Relaxed structures from a DFT study of Sn on N's site at the coherent twin boundary on (111) in BN (F-43m)

They can include metastable forms and reference structures, such as a clean host or a free molecule. Learned potentials proposed many of the starting structures, and made any amorphous part.

A guest at one site (B192N191Sn, charge -1), relaxed in r2SCAN:
384
Lattice="7.6573 -4.4209 0 0 8.8419 0 0 0 33.382" pbc="T T T"
N 3.832 -2.212 1.516
N 6.383 -2.21 1.516
N 0.005 0 1.513
N 2.556 -0.001 1.515
N 5.107 0 1.513
N 1.279 2.21 1.515
N 3.833 2.21 1.515
N 6.386 2.211 1.516
N 0.002 4.421 1.516
N 2.556 4.419 1.513
N 5.11 4.421 1.516
N 1.28 6.629 1.516
B 5.108 -2.948 2.044
B 1.28 -0.738 2.041
B 3.832 -0.738 2.041
B 6.381 -0.735 2.04
B 0.002 1.474 2.041
B 2.556 1.473 2.042
B 5.109 1.474 2.041
B 1.278 3.684 2.041
B 3.833 3.684 2.041
B 6.388 3.686 2.04
B 0.003 5.894 2.044
B 2.556 5.89 2.04
N 5.108 -2.948 3.597
N 3.832 -0.741 3.588
N 6.377 -0.733 3.588
N 0.001 1.476 3.588
N 2.556 1.473 3.59
N 5.111 1.476 3.588
N 1.276 3.685 3.588
N 3.835 3.685 3.588
N 6.392 3.688 3.588
N 0.003 5.894 3.597
N 2.556 5.886 3.588
N 1.28 8.101 3.588
B 6.387 -3.682 4.123
B 5.104 -1.473 4.123
B 7.649 -1.467 4.109
B 1.276 0.735 4.115
B 3.835 0.735 4.115
B 6.382 0.739 4.123
B 2.556 2.951 4.115
B 5.12 2.954 4.109
B 1.279 5.154 4.123
B 3.833 5.154 4.123
B 0.007 7.369 4.123
B 2.556 7.354 4.109
N 7.638 -1.461 5.646
N 5.131 2.96 5.646
N 2.556 7.342 5.646
N 6.388 -3.679 5.679
N 5.102 -1.473 5.679
N 1.272 0.732 5.655
N 3.839 0.732 5.655
N 6.381 0.741 5.679
N 2.556 2.955 5.655
N 1.277 5.152 5.679
N 3.835 5.152 5.679
N 0.009 7.368 5.679
B 6.377 -2.204 6.203
B 0.009 0.003 6.208
B 2.556 -0.037 6.161
B 5.102 0.003 6.208
B 7.651 0.003 6.203
B 1.248 2.228 6.161
B 3.864 2.228 6.161
B 6.392 2.217 6.203
B 2.556 4.414 6.208
B 5.118 4.424 6.203
B 1.282 6.621 6.203
B 3.83 6.621 6.203
N 2.556 -0.059 7.667
N 1.229 2.239 7.667
N 3.883 2.239 7.667
N 6.373 -2.203 7.764
N 0.011 0.004 7.775
N 5.101 0.004 7.775
N 7.648 0.006 7.764
N 6.396 2.218 7.764
N 2.556 4.412 7.775
N 5.121 4.427 7.764
N 1.281 6.617 7.764
N 3.831 6.617 7.764
B 2.556 1.473 7.942
B 5.108 -2.948 8.303
B 7.648 -2.932 8.296
B 3.825 -0.756 8.296
B 6.373 -0.731 8.307
B 5.121 1.489 8.296
B 1.259 3.687 8.296
B 3.852 3.687 8.296
B 6.396 3.69 8.307
B 0.003 5.894 8.303
B 2.556 5.881 8.307
B 1.287 8.086 8.296
N 5.108 -2.948 9.89
N 7.552 -2.928 9.895
N 3.87 -0.841 9.895
N 6.37 -0.729 9.888
Sn 2.556 1.473 9.88
N 5.217 1.493 9.895
N 6.399 3.692 9.888
N 1.208 3.769 9.895
N 3.903 3.769 9.895
N 0.003 5.894 9.89
N 2.556 5.877 9.888
N 1.242 8 9.895
B 6.337 -2.203 10.413
B 0.002 -0.001 10.415
B 5.109 -0.001 10.415
B 7.63 0.037 10.413
B 6.432 2.218 10.413
B 2.556 4.422 10.415
B 5.139 4.458 10.413
B 1.263 6.586 10.413
B 3.849 6.586 10.413
B 2.556 -0.333 10.548
B 0.992 2.376 10.548
B 4.12 2.376 10.548
N 6.367 -2.203 12.009
N 0.007 0.002 11.996
N 5.104 0.002 11.996
N 7.645 0.011 12.009
N 6.402 2.218 12.009
N 2.556 4.416 11.996
N 5.124 4.432 12.009
N 1.278 6.612 12.009
N 3.834 6.612 12.009
N 2.556 -0.073 12.089
N 1.217 2.246 12.089
N 3.895 2.246 12.089
B 6.386 -3.676 12.518
B 5.1 -1.477 12.518
B 1.273 0.732 12.533
B 3.839 0.732 12.533
B 6.383 0.745 12.518
B 2.556 2.955 12.533
B 1.273 5.151 12.518
B 3.839 5.151 12.518
B 0.012 7.365 12.518
B 7.632 -1.458 12.564
B 5.137 2.963 12.564
B 2.556 7.335 12.564
N 6.389 -3.68 14.098
N 5.102 -1.472 14.098
N 7.638 -1.461 14.127
N 1.276 0.735 14.107
N 3.835 0.735 14.107
N 6.38 0.741 14.099
N 2.556 2.951 14.107
N 5.13 2.96 14.127
N 1.278 5.151 14.098
N 3.834 5.151 14.099
N 2.556 7.342 14.127
N 0.009 7.37 14.098
B 5.108 -2.948 14.607
B 3.83 -0.742 14.618
B 6.374 -0.731 14.622
B 0 1.477 14.618
B 2.556 1.473 14.611
B 5.112 1.477 14.618
B 1.274 3.685 14.618
B 3.837 3.685 14.618
B 6.395 3.69 14.622
B 0.003 5.894 14.607
B 2.556 5.882 14.622
B 1.281 8.099 14.618
N 5.108 -2.948 16.182
N 1.28 -0.738 16.188
N 3.832 -0.738 16.188
N 6.378 -0.733 16.191
N 0.002 1.474 16.188
N 2.556 1.473 16.185
N 5.109 1.474 16.188
N 1.278 3.684 16.188
N 3.833 3.684 16.188
N 6.391 3.688 16.191
N 0.003 5.894 16.182
N 2.556 5.886 16.191
B 3.832 -2.213 16.697
B 6.383 -2.21 16.697
B 0.005 0.001 16.701
B 2.556 -0.001 16.697
B 5.106 0.001 16.701
B 1.279 2.21 16.697
B 3.832 2.21 16.697
B 6.386 2.211 16.697
B 0.001 4.421 16.697
B 2.556 4.418 16.701
B 5.11 4.421 16.697
B 1.28 6.629 16.697
N 3.832 -2.212 18.266
N 6.384 -2.211 18.266
N 0.005 0 18.268
N 2.556 0 18.266
N 5.107 0 18.268
N 1.28 2.21 18.266
N 3.832 2.21 18.266
N 6.385 2.21 18.266
N 0.003 4.421 18.266
N 2.556 4.419 18.268
N 5.109 4.421 18.266
N 1.279 6.63 18.266
B 6.385 -3.684 18.779
B 2.556 -1.474 18.778
B 5.108 -1.474 18.779
B 1.28 0.737 18.779
B 3.832 0.737 18.779
B 6.384 0.737 18.779
B 0.003 2.947 18.778
B 2.556 2.946 18.779
B 5.108 2.947 18.778
B 1.279 5.157 18.779
B 3.832 5.157 18.779
B 0.004 7.368 18.779
N 6.384 -3.684 20.345
N 2.556 -1.474 20.345
N 5.108 -1.474 20.345
N 1.28 0.737 20.345
N 3.832 0.737 20.345
N 6.384 0.737 20.345
N 0.003 2.947 20.345
N 2.556 2.947 20.345
N 5.108 2.947 20.345
N 1.279 5.157 20.345
N 3.832 5.157 20.345
N 0.004 7.368 20.345
B 5.108 -2.948 20.859
B 1.28 -0.737 20.859
B 3.832 -0.737 20.859
B 6.384 -0.737 20.859
B 0.003 1.473 20.859
B 2.556 1.473 20.859
B 5.108 1.473 20.859
B 1.279 3.684 20.859
B 3.832 3.684 20.859
B 6.384 3.684 20.859
B 0.003 5.894 20.859
B 2.556 5.894 20.859
N 5.108 -2.948 22.423
N 1.28 -0.737 22.423
N 3.832 -0.737 22.423
N 6.384 -0.737 22.423
N 0.003 1.473 22.423
N 2.556 1.473 22.423
N 5.108 1.473 22.423
N 1.279 3.684 22.423
N 3.832 3.684 22.423
N 6.384 3.684 22.423
N 0.003 5.894 22.423
N 2.556 5.894 22.423
B 3.832 -2.211 22.938
B 6.384 -2.211 22.938
B 0.003 0 22.938
B 2.556 0 22.938
B 5.108 0 22.938
B 1.28 2.21 22.938
B 3.832 2.21 22.938
B 6.384 2.21 22.938
B 0.003 4.421 22.938
B 2.556 4.421 22.938
B 5.108 4.421 22.938
B 1.28 6.631 22.938
N 3.832 -2.211 24.499
N 6.384 -2.211 24.499
N 0.003 0 24.499
N 2.556 0 24.499
N 5.108 0 24.499
N 1.28 2.21 24.499
N 3.832 2.21 24.499
N 6.384 2.21 24.499
N 0.003 4.421 24.499
N 2.556 4.421 24.499
N 5.108 4.421 24.499
N 1.28 6.631 24.499
B 6.384 -3.684 25.021
B 2.556 -1.474 25.021
B 5.108 -1.474 25.021
B 1.28 0.736 25.021
B 3.832 0.736 25.021
B 6.384 0.737 25.021
B 0.003 2.947 25.021
B 2.556 2.947 25.021
B 5.108 2.947 25.021
B 1.28 5.157 25.021
B 3.832 5.157 25.021
B 0.003 7.368 25.021
N 6.384 -3.684 26.593
N 2.556 -1.474 26.593
N 5.108 -1.474 26.593
N 1.28 0.736 26.593
N 3.832 0.736 26.593
N 6.384 0.737 26.593
N 0.003 2.947 26.593
N 2.556 2.947 26.593
N 5.108 2.947 26.593
N 1.28 5.157 26.593
N 3.832 5.157 26.593
N 0.003 7.368 26.593
B 3.832 -2.211 27.115
B 6.384 -2.211 27.115
B 0.003 0 27.115
B 2.556 0 27.115
B 5.108 0 27.115
B 1.28 2.21 27.115
B 3.832 2.21 27.115
B 6.384 2.21 27.115
B 0.003 4.421 27.115
B 2.556 4.421 27.115
B 5.108 4.421 27.115
B 1.28 6.631 27.115
N 3.832 -2.211 28.671
N 6.384 -2.211 28.671
N 0.003 0 28.671
N 2.556 0 28.671
N 5.108 0 28.671
N 1.28 2.21 28.671
N 3.832 2.21 28.671
N 6.384 2.21 28.671
N 0.003 4.421 28.671
N 2.556 4.421 28.671
N 5.108 4.421 28.671
N 1.28 6.631 28.671
B 5.108 -2.948 29.192
B 1.28 -0.737 29.192
B 3.832 -0.737 29.192
B 6.384 -0.737 29.192
B 0.003 1.473 29.192
B 2.556 1.473 29.192
B 5.108 1.473 29.192
B 1.28 3.684 29.192
B 3.832 3.684 29.192
B 6.384 3.684 29.192
B 0.003 5.894 29.192
B 2.556 5.894 29.192
N 5.108 -2.948 30.747
N 1.28 -0.737 30.747
N 3.832 -0.737 30.747
N 6.384 -0.737 30.747
N 0.003 1.473 30.747
N 2.556 1.473 30.747
N 5.108 1.473 30.747
N 1.28 3.684 30.747
N 3.832 3.684 30.747
N 6.385 3.684 30.747
N 0.003 5.894 30.747
N 2.556 5.894 30.747
B 6.385 -3.684 31.27
B 2.556 -1.474 31.27
B 5.108 -1.474 31.27
B 1.28 0.737 31.269
B 3.832 0.737 31.269
B 6.384 0.737 31.27
B 0.003 2.947 31.27
B 2.556 2.947 31.269
B 5.108 2.947 31.27
B 1.279 5.157 31.27
B 3.832 5.157 31.27
B 0.004 7.368 31.27
N 6.385 -3.684 32.822
N 2.556 -1.474 32.823
N 5.108 -1.474 32.822
N 1.28 0.737 32.822
N 3.832 0.737 32.822
N 6.384 0.737 32.822
N 0.003 2.947 32.823
N 2.556 2.947 32.822
N 5.109 2.947 32.823
N 1.279 5.157 32.822
N 3.832 5.157 32.822
N 0.004 7.368 32.822
B 3.832 -2.212 33.347
B 6.384 -2.21 33.347
B 0.004 0 33.346
B 2.556 0 33.347
B 5.108 0 33.346
B 1.279 2.21 33.347
B 3.832 2.21 33.347
B 6.385 2.21 33.347
B 0.003 4.421 33.347
B 2.556 4.42 33.346
B 5.109 4.421 33.347
B 1.28 6.63 33.347

A guest at one site (B192N191Sn, charge -1), relaxed in r2SCAN:
384
Lattice="7.6573 -4.4209 0 0 8.8419 0 0 0 33.382" pbc="T T T"
N 3.823 -2.206 1.503
N 6.379 -2.209 1.504
N 0.001 0 1.507
N 2.556 0.002 1.504
N 5.106 0 1.512
N 1.28 2.212 1.504
N 3.837 2.215 1.503
N 6.382 2.207 1.504
N 0.001 4.413 1.503
N 2.554 4.421 1.512
N 5.103 4.423 1.504
N 1.277 6.628 1.504
B 5.094 -2.94 2.025
B 1.281 -0.739 2.032
B 3.827 -0.734 2.038
B 6.381 -0.74 2.038
B 0.001 1.478 2.032
B 2.565 1.48 2.025
B 5.109 1.475 2.038
B 1.278 3.681 2.038
B 3.832 3.687 2.038
B 6.379 3.682 2.032
B 0.001 5.881 2.025
B 2.55 5.896 2.038
N 5.084 -2.934 3.561
N 1.285 -0.741 3.573
N 3.828 -0.733 3.593
N 6.38 -0.741 3.593
N 0.001 1.483 3.573
N 2.576 1.487 3.561
N 5.111 1.474 3.593
N 1.28 3.68 3.593
N 3.832 3.688 3.593
N 6.374 3.68 3.573
N 0.001 5.869 3.561
N 2.549 5.895 3.593
B 6.349 -3.665 4.079
B 2.551 -1.472 4.123
B 5.099 -1.471 4.118
B 3.836 0.742 4.118
B 6.384 0.729 4.118
B 1.31 0.756 4.079
B 0.001 2.945 4.123
B 5.109 2.949 4.123
B 2.561 2.95 4.118
B 1.276 5.15 4.118
B 3.824 5.163 4.118
B 0.001 7.331 4.079
N 6.329 -3.653 5.586
N 1.33 0.768 5.586
N 0.001 7.307 5.586
N 2.554 -1.474 5.688
N 5.099 -1.468 5.68
N 3.838 0.741 5.68
N 6.381 0.728 5.68
N 0.001 2.948 5.688
N 5.106 2.947 5.688
N 2.561 2.953 5.68
N 1.278 5.149 5.68
N 3.821 5.162 5.68
B 0.001 0 5.852
B 3.831 -2.211 6.22
B 6.374 -2.198 6.21
B 2.568 0.001 6.21
B 5.106 0 6.213
B 1.285 2.223 6.21
B 3.828 2.21 6.22
B 6.376 2.198 6.21
B 0.001 4.423 6.22
B 2.554 4.421 6.213
B 5.092 4.422 6.21
B 1.284 6.619 6.21
N 3.839 -2.216 7.788
N 6.334 -2.113 7.797
Sn 0.001 0 7.779
N 2.662 -0.007 7.797
N 5.106 0 7.783
N 6.322 2.121 7.797
N 3.821 2.205 7.788
N 1.325 2.308 7.797
N 0.001 4.432 7.788
N 2.554 4.421 7.783
N 4.998 4.414 7.797
N 1.338 6.541 7.797
B 5.098 -2.943 8.326
B 3.876 -0.737 8.311
B 6.359 -0.696 8.311
B 5.082 1.434 8.311
B 2.561 1.478 8.326
B 1.3 3.725 8.311
B 3.783 3.684 8.311
B 0.001 5.886 8.326
B 2.577 5.855 8.311
B 1.567 -0.904 8.449
B 0.001 1.809 8.449
B 6.092 3.517 8.449
N 5.113 -2.951 9.92
N 3.849 -0.741 9.918
N 6.377 -0.718 9.918
N 2.546 1.47 9.92
N 5.092 1.46 9.918
N 1.283 3.703 9.918
N 3.811 3.68 9.918
N 0.001 5.903 9.92
N 2.567 5.881 9.918
N 1.342 -0.774 9.998
N 0.001 1.548 9.998
N 6.318 3.647 9.998
B 3.838 -2.215 10.432
B 0.001 0 10.445
B 5.106 0 10.44
B 3.821 2.206 10.432
B 0.001 4.431 10.432
B 2.554 4.421 10.44
B 6.379 -2.187 10.464
B 2.575 -0.009 10.464
B 1.28 2.234 10.464
B 6.363 2.197 10.464
B 5.084 4.412 10.464
B 1.296 6.618 10.464
N 3.829 -2.21 12.014
N 6.371 -2.202 12.03
N 0.001 0 12.019
N 2.566 0.005 12.03
N 5.106 0 12.019
N 1.288 2.219 12.03
N 3.831 2.211 12.014
N 6.38 2.197 12.03
N 0.001 4.42 12.014
N 2.554 4.421 12.019
N 5.093 4.426 12.03
N 1.279 6.618 12.03
B 6.377 -3.681 12.53
B 2.556 -1.475 12.531
B 5.101 -1.471 12.534
B 1.282 0.74 12.53
B 3.834 0.74 12.534
B 6.382 0.732 12.534
B 5.103 2.946 12.531
B 0.001 2.951 12.531
B 2.558 2.95 12.534
B 1.277 5.153 12.534
B 3.825 5.161 12.534
B 0.001 7.363 12.53
N 6.381 -3.683 14.101
N 2.554 -1.474 14.102
N 5.103 -1.472 14.105
N 1.278 0.738 14.101
N 3.833 0.739 14.105
N 6.383 0.734 14.105
N 0.001 2.948 14.102
N 2.557 2.949 14.105
N 5.105 2.947 14.102
N 1.277 5.155 14.105
N 3.827 5.16 14.105
N 0.001 7.367 14.101
B 5.104 -2.946 14.613
B 1.277 -0.737 14.611
B 3.829 -0.736 14.615
B 6.381 -0.737 14.615
B 0.001 1.474 14.612
B 2.555 1.475 14.613
B 5.107 1.474 14.615
B 1.278 3.684 14.615
B 3.83 3.685 14.615
B 6.382 3.684 14.612
B 0.001 5.893 14.613
B 2.553 5.895 14.615
N 5.106 -2.947 16.182
N 1.277 -0.736 16.181
N 3.829 -0.736 16.183
N 6.382 -0.737 16.183
N 0.001 1.474 16.181
N 2.554 1.474 16.182
N 5.107 1.474 16.183
N 1.277 3.684 16.183
N 3.83 3.685 16.183
N 6.382 3.684 16.181
N 0.001 5.895 16.182
N 2.553 5.895 16.183
B 3.829 -2.21 16.695
B 6.382 -2.21 16.694
B 0.001 0 16.693
B 2.553 0 16.694
B 5.106 0 16.695
B 1.277 2.21 16.694
B 3.83 2.211 16.695
B 6.382 2.211 16.694
B 0.001 4.421 16.695
B 2.554 4.421 16.695
B 5.106 4.421 16.694
B 1.277 6.632 16.694
N 3.83 -2.21 18.261
N 6.382 -2.21 18.261
N 0.001 0 18.26
N 2.553 0 18.261
N 5.106 0 18.261
N 1.277 2.211 18.261
N 3.83 2.211 18.261
N 6.382 2.211 18.261
N 0.001 4.421 18.261
N 2.554 4.421 18.261
N 5.106 4.421 18.261
N 1.277 6.632 18.261
B 6.382 -3.684 18.774
B 2.553 -1.473 18.774
B 5.106 -1.473 18.774
B 1.277 0.737 18.774
B 3.83 0.737 18.774
B 6.382 0.737 18.774
B 0.001 2.947 18.774
B 2.553 2.947 18.774
B 5.106 2.948 18.774
B 1.277 5.158 18.774
B 3.83 5.158 18.774
B 0.001 7.369 18.774
N 6.382 -3.684 20.338
N 2.553 -1.473 20.338
N 5.106 -1.473 20.338
N 1.277 0.737 20.338
N 3.83 0.737 20.338
N 6.382 0.737 20.338
N 0.001 2.948 20.338
N 2.553 2.947 20.338
N 5.106 2.948 20.338
N 1.277 5.158 20.338
N 3.83 5.158 20.338
N 0.001 7.369 20.338
B 5.106 -2.947 20.854
B 1.277 -0.737 20.854
B 3.83 -0.737 20.854
B 6.382 -0.737 20.854
B 0.001 1.474 20.854
B 2.553 1.474 20.854
B 5.106 1.474 20.854
B 1.277 3.684 20.854
B 3.83 3.684 20.854
B 6.382 3.684 20.854
B 0.001 5.895 20.854
B 2.554 5.895 20.854
N 5.106 -2.947 22.416
N 1.277 -0.737 22.416
N 3.83 -0.737 22.416
N 6.382 -0.737 22.416
N 0.001 1.474 22.416
N 2.553 1.474 22.416
N 5.106 1.474 22.416
N 1.277 3.684 22.416
N 3.83 3.684 22.416
N 6.382 3.684 22.416
N 0.001 5.895 22.416
N 2.554 5.895 22.416
B 3.83 -2.21 22.933
B 6.382 -2.21 22.933
B 0.001 0 22.933
B 2.554 0 22.933
B 5.106 0 22.933
B 1.277 2.211 22.933
B 3.83 2.211 22.933
B 6.382 2.211 22.933
B 0.001 4.421 22.933
B 2.554 4.421 22.933
B 5.106 4.421 22.933
B 1.277 6.632 22.933
N 3.83 -2.21 24.492
N 6.382 -2.21 24.492
N 0.001 0 24.492
N 2.554 0 24.492
N 5.106 0 24.492
N 1.277 2.211 24.492
N 3.83 2.211 24.492
N 6.382 2.211 24.492
N 0.001 4.421 24.492
N 2.554 4.421 24.492
N 5.106 4.421 24.492
N 1.277 6.632 24.492
B 6.382 -3.684 25.015
B 2.554 -1.473 25.015
B 5.106 -1.473 25.015
B 1.277 0.737 25.015
B 3.83 0.737 25.015
B 6.382 0.737 25.015
B 0.001 2.947 25.015
B 2.554 2.947 25.015
B 5.106 2.947 25.015
B 1.277 5.158 25.015
B 3.83 5.158 25.015
B 0.001 7.368 25.015
N 6.382 -3.684 26.585
N 2.553 -1.473 26.585
N 5.106 -1.473 26.585
N 1.277 0.737 26.585
N 3.83 0.737 26.585
N 6.382 0.737 26.585
N 0.001 2.947 26.585
N 2.554 2.947 26.585
N 5.106 2.947 26.585
N 1.277 5.158 26.585
N 3.83 5.158 26.585
N 0.001 7.368 26.585
B 3.83 -2.21 27.109
B 6.382 -2.21 27.109
B 0.001 0 27.108
B 2.554 0 27.109
B 5.106 0 27.109
B 1.277 2.211 27.109
B 3.83 2.211 27.109
B 6.382 2.211 27.109
B 0.001 4.421 27.109
B 2.554 4.421 27.109
B 5.106 4.421 27.109
B 1.277 6.632 27.109
N 3.83 -2.21 28.663
N 6.382 -2.21 28.663
N 0.001 0 28.662
N 2.553 0 28.663
N 5.106 0 28.662
N 1.277 2.211 28.663
N 3.83 2.211 28.663
N 6.382 2.211 28.663
N 0.001 4.421 28.663
N 2.554 4.421 28.662
N 5.106 4.421 28.663
N 1.277 6.632 28.663
B 5.106 -2.947 29.186
B 1.277 -0.737 29.185
B 3.83 -0.737 29.185
B 6.382 -0.737 29.185
B 0.001 1.474 29.185
B 2.554 1.474 29.186
B 5.106 1.474 29.185
B 1.277 3.684 29.185
B 3.83 3.684 29.185
B 6.382 3.684 29.185
B 0.001 5.895 29.186
B 2.553 5.895 29.185
N 5.106 -2.947 30.739
N 1.277 -0.736 30.738
N 3.83 -0.736 30.738
N 6.382 -0.737 30.738
N 0.001 1.473 30.738
N 2.554 1.474 30.739
N 5.106 1.474 30.738
N 1.277 3.684 30.738
N 3.83 3.685 30.738
N 6.382 3.684 30.738
N 0.001 5.894 30.739
N 2.553 5.895 30.738
B 6.382 -3.684 31.263
B 2.553 -1.473 31.261
B 5.105 -1.473 31.263
B 1.277 0.737 31.263
B 3.83 0.737 31.263
B 6.382 0.736 31.263
B 0.001 2.947 31.261
B 2.554 2.948 31.263
B 5.107 2.948 31.261
B 1.277 5.157 31.263
B 3.829 5.158 31.263
B 0.001 7.368 31.263
N 6.382 -3.684 32.813
N 2.552 -1.473 32.811
N 5.105 -1.473 32.814
N 1.278 0.737 32.813
N 3.831 0.738 32.814
N 6.382 0.735 32.814
N 0.001 2.946 32.811
N 2.555 2.948 32.814
N 5.107 2.948 32.811
N 1.277 5.156 32.814
N 3.828 5.159 32.814
N 0.001 7.368 32.813
B 3.826 -2.208 33.338
B 6.381 -2.21 33.338
B 0.001 0 33.34
B 2.555 0.001 33.338
B 5.106 0 33.341
B 1.278 2.211 33.338
B 3.834 2.213 33.338
B 6.382 2.209 33.338
B 0.001 4.417 33.338
B 2.554 4.421 33.341
B 5.105 4.422 33.338
B 1.277 6.63 33.338
